Relaxed surfaces of PbZrO3 (Pbam)

Miller indices refer to the conventional cell with roughly a = 5.9 Å, b = 11.8 Å, c = 8.2 Å. A slab's termination, or an adsorbate's site, needn't be the most stable one. Unless it was free, the lattice is the bulk crystal's, which may come from another functional.

A (001) slab (48 O, 16 Pb and 16 Zr atoms), relaxed in r2SCAN:
80
Lattice="5.9167 0 0 0 11.8255 0 0 0 31.4421" pbc="T T F"
Pb 4.782 1.337 7.537
Pb 1.135 10.489 7.537
O 1.081 0.946 7.588
O 4.836 10.879 7.588
O 5.681 2.777 9.28
O 2.892 3.105 9.313
O 3.025 8.72 9.313
O 0.235 9.048 9.28
Zr 1.585 1.591 9.47
Zr 4.332 10.235 9.47
O 2.958 0 9.61
O 0 5.913 9.582
Zr 4.478 4.425 9.706
Zr 1.439 7.401 9.706
O 2.958 5.913 9.947
O 0 0 10.02
Pb 4.768 1.371 11.492
Pb 1.149 10.455 11.492
O 1.332 1.867 11.586
O 4.447 4.15 11.627
Pb 1.715 4.498 11.629
Pb 4.202 7.328 11.629
O 1.47 7.676 11.627
O 4.585 9.958 11.586
O 2.958 5.913 13.242
O 0 0 13.25
O 2.958 0 13.51
O 0 5.913 13.517
Zr 1.54 1.478 13.611
Zr 4.376 10.348 13.611
Zr 4.492 4.44 13.73
Zr 1.424 7.385 13.73
O 2.781 3.107 13.9
O 3.135 8.718 13.9
O 5.762 2.856 13.963
O 0.155 8.969 13.963
O 1.179 1.112 15.695
Pb 4.702 1.533 15.682
O 4.137 4.801 15.748
O 1.78 7.024 15.748
Pb 1.215 10.293 15.682
O 4.738 10.714 15.695
Pb 1.743 4.38 15.76
Pb 4.173 7.446 15.76
O 5.74 2.806 17.542
O 2.804 3.056 17.479
O 3.113 8.769 17.479
O 0.177 9.02 17.542
Zr 1.534 1.472 17.713
Zr 4.383 10.353 17.713
Zr 4.499 4.435 17.832
Zr 1.418 7.39 17.832
O 2.958 0 17.925
O 0 5.913 17.932
O 0 0 18.2
O 2.958 5.913 18.192
Pb 4.673 1.415 19.813
O 1.489 1.763 19.815
O 4.428 10.062 19.815
Pb 1.243 10.411 19.813
O 4.29 4.046 19.856
Pb 1.81 4.542 19.95
Pb 4.107 7.283 19.95
O 1.627 7.78 19.856
O 2.958 5.913 21.422
O 0 0 21.495
Zr 1.519 1.488 21.736
Zr 4.397 10.337 21.736
O 0 5.913 21.832
O 2.958 0 21.861
Zr 4.543 4.322 21.972
Zr 1.373 7.503 21.972
O 5.85 2.807 22.129
O 0.067 9.018 22.129
O 2.723 3.136 22.162
O 3.194 8.69 22.162
Pb 1.823 4.576 23.905
O 4.039 4.966 23.854
O 1.878 6.859 23.854
Pb 4.093 7.249 23.905

A (010) slab (24 O, 8 Pb and 8 Zr atoms), relaxed in r2SCAN:
40
Lattice="5.9167 0 0 0 8.221 0 0 0 27.1025" pbc="T T F"
Pb 4.278 0 7.599
O 2.933 1.606 7.895
O 2.933 6.615 7.895
O 1.248 4.111 8.797
Pb 4.875 4.111 9.063
Zr 1.643 2.017 9.322
Zr 1.643 6.204 9.322
O 1.178 0 9.577
O 5.652 2.383 10.34
O 5.652 5.838 10.34
O 2.768 2.224 10.899
O 2.768 5.997 10.899
O 4.749 0 12.028
Zr 4.475 2.04 12.038
Zr 4.475 6.181 12.038
Pb 1.306 0 12.175
Pb 1.268 4.111 12.284
O 4.635 4.111 12.432
O 0.354 1.967 13.285
O 0.354 6.254 13.285
O 3.312 1.967 13.817
O 3.312 6.254 13.817
O 1.676 4.111 14.67
Pb 4.226 4.111 14.818
Pb 4.264 0 14.927
O 1.791 0 15.075
Zr 1.517 2.04 15.064
Zr 1.517 6.181 15.064
O 5.726 2.224 16.204
O 5.726 5.997 16.204
O 2.694 2.383 16.762
O 2.694 5.838 16.762
O 4.137 0 17.526
Zr 4.601 2.017 17.78
Zr 4.601 6.204 17.78
Pb 1.917 4.111 18.04
O 4.206 4.111 18.306
O 5.892 1.606 19.208
O 5.892 6.615 19.208
Pb 1.32 0 19.503

A (110) slab (48 O, 16 Pb and 16 Zr atoms), relaxed in r2SCAN with the first 30 atoms held:
80
Lattice="8.221 0 0 0 13.223 0 0 0 25.5827" pbc="T T F"
Pb 0 9.735 11.029
Pb 4.111 9.774 11.109
O 0 3.466 11.227
O 1.812 8.142 11.357
O 6.409 8.142 11.357
O 1.812 1.357 11.704
O 6.409 1.357 11.704
Zr 2.058 12.574 12.069
Zr 6.163 12.574 12.069
O 0 12.126 12.253
Pb 4.111 5.791 12.425
Pb 0 5.878 12.408
O 4.111 12.813 12.433
O 2.437 3.964 12.791
O 5.784 3.964 12.791
O 2.437 10.576 12.791
O 5.784 10.576 12.791
O 4.111 8.339 13.15
Pb 0 2.05 13.175
Pb 4.111 2.137 13.158
O 0 9.025 13.33
Zr 2.058 8.577 13.513
Zr 6.163 8.577 13.513
O 1.812 6.571 13.879
O 6.409 6.571 13.879
O 1.812 13.009 14.226
O 6.409 13.009 14.226
O 0 4.463 14.355
Pb 4.111 11.377 14.473
Pb 0 11.416 14.553
O 1.898 0.01 7.669
O 6.129 6.048 7.723
Pb 7.933 4.824 7.883
O 4.098 11.358 7.889
O 8.031 11.493 8.007
Pb 3.559 1.256 8.35
Zr 2.067 11.222 8.297
Zr 6.098 11.042 8.395
Pb 4.305 4.943 8.487
O 1.87 9.223 8.67
O 6.205 9.164 8.735
O 6.691 3.17 8.789
Pb 0.167 0.833 8.866
O 1.797 2.441 8.934
O 4.025 7.178 9.223
O 0.023 6.82 9.261
Zr 6.191 7.255 9.428
Zr 1.997 7.384 9.554
O 2.23 5.266 10.064
O 2.138 11.826 10.166
O 5.985 11.799 10.202
O 5.706 5.309 10.348
O 4.111 2.855 10.607
Zr 6.172 3.297 10.736
Zr 2.048 3.377 10.78
Zr 2.05 4.632 14.847
Zr 6.173 4.551 14.803
O 4.11 5.074 14.976
O 2.515 2.619 15.235
O 6.083 9.325 15.417
O 2.236 9.352 15.38
O 5.991 2.662 15.519
Zr 6.224 0.544 16.029
Zr 2.03 0.674 16.155
O 8.198 1.108 16.322
O 4.196 0.75 16.36
O 6.424 5.487 16.649
Pb 8.054 7.095 16.717
O 1.531 4.758 16.793
O 2.016 11.987 16.848
O 6.351 11.928 16.913
Pb 3.916 2.985 17.096
Pb 4.662 6.672 17.233
Zr 2.123 10.11 17.188
Zr 6.154 9.929 17.286
O 0.19 9.658 17.575
Pb 0.288 3.104 17.7
O 4.123 9.793 17.694
O 2.092 1.88 17.86
O 6.323 7.918 17.914

A (001) slab (72 O, 24 Pb and 24 Zr atoms), relaxed in r2SCAN with the first 48 atoms held:
120
Lattice="5.9167 0 0 0 11.8255 0 0 0 39.6631" pbc="T T F"
O 1.176 1.146 15.721
Pb 4.717 1.54 15.721
Pb 1.759 4.373 15.721
O 4.134 4.767 15.721
O 1.783 7.058 15.721
Pb 4.158 7.453 15.721
Pb 1.2 10.285 15.721
O 4.741 10.68 15.721
O 5.723 2.818 17.533
O 2.765 3.095 17.533
O 3.152 8.731 17.533
O 0.194 9.008 17.533
Zr 1.54 1.464 17.779
Zr 4.498 4.449 17.779
Zr 1.418 7.377 17.779
Zr 4.377 10.362 17.779
O 2.958 0 17.933
O 0 5.913 17.933
O 0 0 18.158
O 2.958 5.913 18.158
Pb 4.771 1.47 19.832
O 1.321 1.84 19.832
O 4.28 4.073 19.832
Pb 1.813 4.443 19.832
Pb 4.104 7.382 19.832
O 1.637 7.753 19.832
O 4.595 9.985 19.832
Pb 1.145 10.356 19.832
O 0 0 21.505
O 2.958 5.913 21.505
O 2.958 0 21.731
O 0 5.913 21.731
Zr 1.54 1.464 21.884
Zr 4.498 4.449 21.884
Zr 1.418 7.377 21.884
Zr 4.377 10.362 21.884
O 5.723 2.818 22.13
O 2.765 3.095 22.13
O 3.152 8.731 22.13
O 0.194 9.008 22.13
O 1.176 1.146 23.942
Pb 4.717 1.54 23.942
Pb 1.759 4.373 23.942
O 4.134 4.767 23.942
O 1.783 7.058 23.942
Pb 4.158 7.453 23.942
Pb 1.2 10.285 23.942
O 4.741 10.68 23.942
Pb 4.784 1.336 7.535
Pb 1.133 10.49 7.535
O 1.08 0.944 7.59
O 4.836 10.881 7.59
O 5.68 2.779 9.274
O 2.882 3.106 9.324
O 3.034 8.719 9.324
O 0.236 9.046 9.274
Zr 1.582 1.583 9.478
Zr 4.335 10.242 9.478
O 2.958 0 9.608
O 0 5.913 9.563
Zr 4.479 4.427 9.689
Zr 1.438 7.398 9.689
O 2.958 5.913 9.93
O 0 0 10.024
Pb 4.772 1.368 11.509
Pb 1.145 10.457 11.509
O 1.327 1.859 11.594
O 4.445 4.146 11.612
Pb 1.73 4.472 11.608
Pb 4.187 7.353 11.608
O 1.472 7.68 11.612
O 4.589 9.967 11.594
O 2.958 5.913 13.235
O 0 0 13.266
O 2.958 0 13.519
O 0 5.913 13.521
Zr 1.538 1.469 13.636
Zr 4.379 10.356 13.636
Zr 4.5 4.436 13.698
Zr 1.417 7.389 13.698
O 2.772 3.113 13.882
O 3.145 8.712 13.882
O 5.756 2.853 13.955
O 0.16 8.973 13.955
O 2.798 3.06 25.708
O 3.119 8.766 25.708
O 5.73 2.8 25.781
O 0.186 9.026 25.781
Zr 1.541 1.477 25.965
Zr 4.496 4.443 26.027
Zr 1.42 7.382 26.027
Zr 4.375 10.349 25.965
O 2.958 0 26.143
O 0 5.913 26.145
O 0 0 26.428
O 2.958 5.913 26.397
Pb 4.688 1.441 28.055
O 1.486 1.767 28.051
O 4.286 4.054 28.069
O 1.631 7.772 28.069
O 4.43 10.059 28.051
Pb 1.229 10.385 28.055
Pb 1.814 4.544 28.154
Pb 4.103 7.281 28.154
O 2.958 5.913 29.639
O 0 0 29.734
Zr 1.521 1.486 29.974
Zr 4.396 10.34 29.974
O 2.958 0 30.1
O 0 5.913 30.055
Zr 4.54 4.33 30.185
Zr 1.377 7.496 30.185
O 5.841 2.806 30.339
O 0.076 9.019 30.339
O 2.722 3.134 30.389
O 3.195 8.692 30.389
Pb 1.826 4.577 32.129
O 4.039 4.969 32.073
O 1.878 6.857 32.073
Pb 4.091 7.248 32.129

A (001) slab (72 O, 24 Pb and 24 Zr atoms), relaxed in r2SCAN with the first 52 atoms held:
120
Lattice="5.9167 0 0 0 11.8255 0 0 0 37.8507" pbc="T T F"
O 5.723 2.818 13.909
O 2.765 3.095 13.909
O 3.152 8.731 13.909
O 0.194 9.008 13.909
O 1.176 1.146 15.721
Pb 4.717 1.54 15.721
Pb 1.759 4.373 15.721
O 4.134 4.767 15.721
O 1.783 7.058 15.721
Pb 4.158 7.453 15.721
Pb 1.2 10.285 15.721
O 4.741 10.68 15.721
O 5.723 2.818 17.533
O 2.765 3.095 17.533
O 3.152 8.731 17.533
O 0.194 9.008 17.533
Zr 1.54 1.464 17.779
Zr 4.498 4.449 17.779
Zr 1.418 7.377 17.779
Zr 4.377 10.362 17.779
O 2.958 0 17.933
O 0 5.913 17.933
O 0 0 18.158
O 2.958 5.913 18.158
Pb 4.771 1.47 19.832
O 1.321 1.84 19.832
O 4.28 4.073 19.832
Pb 1.813 4.443 19.832
Pb 4.104 7.382 19.832
O 1.637 7.753 19.832
O 4.595 9.985 19.832
Pb 1.145 10.356 19.832
O 0 0 21.505
O 2.958 5.913 21.505
O 2.958 0 21.731
O 0 5.913 21.731
Zr 1.54 1.464 21.884
Zr 4.498 4.449 21.884
Zr 1.418 7.377 21.884
Zr 4.377 10.362 21.884
O 5.723 2.818 22.13
O 2.765 3.095 22.13
O 3.152 8.731 22.13
O 0.194 9.008 22.13
O 1.176 1.146 23.942
Pb 4.717 1.54 23.942
Pb 1.759 4.373 23.942
O 4.134 4.767 23.942
O 1.783 7.058 23.942
Pb 4.158 7.453 23.942
Pb 1.2 10.285 23.942
O 4.741 10.68 23.942
Pb 4.769 1.343 7.477
Pb 1.811 4.569 7.477
Pb 4.106 7.256 7.477
Pb 1.147 10.482 7.477
O 1.054 0.958 7.579
O 4.012 4.955 7.579
O 1.905 6.87 7.579
O 4.863 10.868 7.579
O 5.574 2.704 9.275
O 2.615 3.208 9.275
O 3.301 8.617 9.275
O 0.343 9.121 9.275
Zr 1.506 1.48 9.532
Zr 4.464 4.433 9.532
Zr 1.452 7.393 9.532
Zr 4.411 10.345 9.532
O 2.958 0 9.554
O 0 5.913 9.554
O 0 0 10.043
O 2.958 5.913 10.043
Pb 4.777 1.457 11.63
O 1.325 1.835 11.605
O 4.284 4.078 11.605
Pb 1.819 4.456 11.63
Pb 4.098 7.37 11.63
O 1.633 7.748 11.605
O 4.592 9.99 11.605
Pb 1.14 10.368 11.63
O 0 0 13.294
O 2.958 5.913 13.294
O 2.958 0 13.519
O 0 5.913 13.519
Zr 1.543 1.467 13.661
Zr 4.501 4.446 13.661
Zr 1.415 7.379 13.661
Zr 4.374 10.359 13.661
O 5.769 2.851 25.705
O 2.811 3.061 25.705
O 3.106 8.764 25.705
O 0.148 8.974 25.705
Zr 1.526 1.485 25.984
Zr 4.484 4.428 25.984
Zr 1.433 7.398 25.984
Zr 4.391 10.341 25.984
O 2.958 0 26.182
O 0 5.913 26.182
O 0 0 26.454
O 2.958 5.913 26.454
O 1.474 1.816 28.061
O 4.432 4.097 28.061
O 1.484 7.728 28.061
O 4.443 10.01 28.061
Pb 4.612 1.287 28.2
Pb 1.653 4.626 28.2
Pb 4.263 7.2 28.2
Pb 1.305 10.538 28.2
O 0 0 29.742
O 2.958 5.913 29.742
O 2.958 0 29.931
O 0 5.913 29.931
Zr 1.556 1.601 29.993
Zr 4.514 4.312 29.993
Zr 1.403 7.514 29.993
Zr 4.361 10.225 29.993
O 5.881 2.873 30.328
O 2.923 3.04 30.328
O 2.994 8.786 30.328
O 0.036 8.952 30.328

A (120) slab (120 O, 40 Pb and 40 Zr atoms), relaxed in r2SCAN with the first 80 atoms held:
200
Lattice="8.221 0 0 0 16.7293 0 0 0 34.5122" pbc="T T F"
O 4.111 1.95 13.648
O 0 14.621 13.566
O 1.812 0.042 13.78
O 6.409 0.042 13.78
O 4.111 10.091 13.871
O 0 2.544 14.036
O 2.437 4.185 14.015
O 5.784 4.185 14.015
O 0 5.827 13.995
Zr 2.058 6.309 13.962
Zr 6.163 6.309 13.962
Zr 2.058 10.512 13.983
Zr 6.163 10.512 13.983
O 2.211 12.55 14.015
O 6.01 12.55 14.015
Zr 2.058 14.588 14.048
Zr 6.163 14.588 14.048
Zr 2.058 2.061 14.068
Zr 6.163 2.061 14.068
O 4.111 15.009 14.16
O 1.812 8.328 14.25
O 6.409 8.328 14.25
O 4.111 6.421 14.383
O 0 10.479 14.465
Pb 4.111 4.414 15.865
Pb 0 8.52 15.865
Pb 4.111 8.608 15.877
Pb 0 4.425 15.953
O 2.211 2.093 16.107
O 6.01 2.093 16.107
O 1.812 6.04 16.146
O 6.409 6.04 16.146
O 2.437 10.457 16.107
O 5.784 10.457 16.107
O 1.812 14.875 16.068
O 6.409 14.875 16.068
Pb 4.111 12.306 16.336
Pb 0 12.394 16.348
Pb 0 16.489 16.26
Pb 4.111 16.501 16.348
O 0 10.435 17.748
O 4.111 14.494 17.83
O 1.812 12.586 17.963
O 6.409 12.586 17.963
Zr 2.058 2.124 18.145
Zr 6.163 2.124 18.145
O 4.111 5.906 18.053
O 2.437 0 18.198
O 5.784 0 18.198
O 0 1.641 18.177
Zr 2.058 6.327 18.165
Zr 6.163 6.327 18.165
O 2.211 8.365 18.198
O 6.01 8.365 18.198
Zr 2.058 10.403 18.23
Zr 6.163 10.403 18.23
O 0 15.088 18.218
O 4.111 10.823 18.342
Zr 2.058 14.605 18.251
Zr 6.163 14.605 18.251
O 1.812 4.143 18.433
O 6.409 4.143 18.433
O 4.111 2.235 18.565
O 0 6.294 18.648
Pb 4.111 0.229 20.047
Pb 0 4.335 20.047
Pb 0 0.24 20.135
Pb 4.111 4.423 20.059
O 1.812 10.689 20.25
O 6.409 10.689 20.25
O 1.812 1.855 20.328
O 6.409 1.855 20.328
O 2.437 6.272 20.289
O 5.784 6.272 20.289
O 2.211 14.637 20.289
O 6.01 14.637 20.289
Pb 0 12.304 20.443
Pb 4.111 8.121 20.519
Pb 0 8.209 20.53
Pb 4.111 12.316 20.531
Pb 4.111 12.227 7.608
Pb 0 16.629 7.553
O 2.609 1.944 7.845
O 5.612 1.944 7.845
Pb 0 4.437 7.785
O 1.491 6.241 7.836
O 6.73 6.241 7.836
Pb 0 7.924 7.837
Pb 4.111 0.241 7.863
Pb 4.111 3.708 7.901
Pb 4.111 8.611 7.879
O 2.668 10.583 7.88
O 5.553 10.583 7.88
Pb 0 13.005 7.877
O 1.409 14.866 7.936
O 6.812 14.866 7.936
O 0 1.483 9.431
O 1.579 4.15 9.648
O 6.642 4.15 9.648
O 4.111 5.885 9.617
O 4.111 14.043 9.579
O 2.546 8.375 9.67
O 5.675 8.375 9.67
Zr 1.993 2.065 9.837
Zr 6.228 2.065 9.837
Zr 2.094 6.214 9.815
Zr 6.127 6.214 9.815
O 0 9.972 9.758
Zr 2.019 10.489 9.811
Zr 6.202 10.489 9.811
O 1.581 12.554 9.764
O 6.64 12.554 9.764
Zr 2.118 14.717 9.847
Zr 6.103 14.717 9.847
O 2.549 16.718 9.922
O 5.672 16.718 9.922
O 4.111 2.598 10.033
O 0 6.926 9.995
O 4.111 10.735 10.309
O 0 14.799 10.425
Pb 4.111 8.648 11.67
Pb 0 12.849 11.709
Pb 0 8.429 11.78
O 1.825 2.288 11.887
O 6.396 2.288 11.887
O 2.106 6.341 11.915
O 6.115 6.341 11.915
O 1.891 10.243 11.94
O 6.33 10.243 11.94
Pb 4.111 12.745 11.877
O 2.41 14.505 11.919
O 5.811 14.505 11.919
Pb 0 4.003 12.072
Pb 4.111 3.976 12.103
Pb 4.111 16.646 12.159
Pb 0 16.675 12.163
O 0 6.263 21.891
O 4.111 10.338 22.024
O 1.835 8.41 22.165
O 6.386 8.41 22.165
O 4.111 1.753 22.337
Zr 2.053 2.182 22.333
Zr 6.168 2.182 22.333
O 2.173 4.185 22.335
O 6.048 4.185 22.335
O 2.406 12.555 22.322
O 5.815 12.555 22.322
Zr 2.048 14.628 22.295
Zr 6.173 14.628 22.295
Zr 2.065 6.243 22.411
Zr 6.156 6.243 22.411
Zr 2.049 10.437 22.42
Zr 6.172 10.437 22.42
O 0 10.865 22.36
O 4.111 6.621 22.489
O 0 14.32 22.459
O 1.886 16.674 22.614
O 6.335 16.674 22.614
O 0 2.045 22.727
O 4.111 14.804 22.72
Pb 0 0.113 24.108
Pb 4.111 0.059 24.078
Pb 4.111 12.903 24.376
O 2.193 1.971 24.532
O 6.028 1.971 24.532
O 1.821 6.285 24.475
O 6.4 6.285 24.475
O 2.125 10.556 24.497
O 6.096 10.556 24.497
O 1.961 14.397 24.488
O 6.26 14.397 24.488
Pb 0 12.899 24.558
Pb 0 3.982 24.959
Pb 4.111 4.044 25.078
Pb 4.111 8.444 25.094
Pb 0 8.508 25.054
O 4.111 14.573 26.268
O 2.03 4.166 26.435
O 6.191 4.166 26.435
Zr 1.999 6.256 26.418
Zr 6.222 6.256 26.418
O 2.05 8.367 26.44
O 6.171 8.367 26.44
O 0 14.505 26.445
Zr 2.079 1.882 26.481
Zr 6.142 1.882 26.481
O 0 2.176 26.504
O 4.111 6.271 26.497
Zr 2.076 10.648 26.472
Zr 6.145 10.648 26.472
Zr 2.06 14.649 26.463
Zr 6.161 14.649 26.463
O 0 10.341 26.582
O 4.111 2.271 26.713
O 4.111 10.277 26.675
O 0 6.311 26.818
O 2.086 12.576 26.843
O 6.135 12.576 26.843
O 2.07 16.668 26.85
O 6.151 16.668 26.85
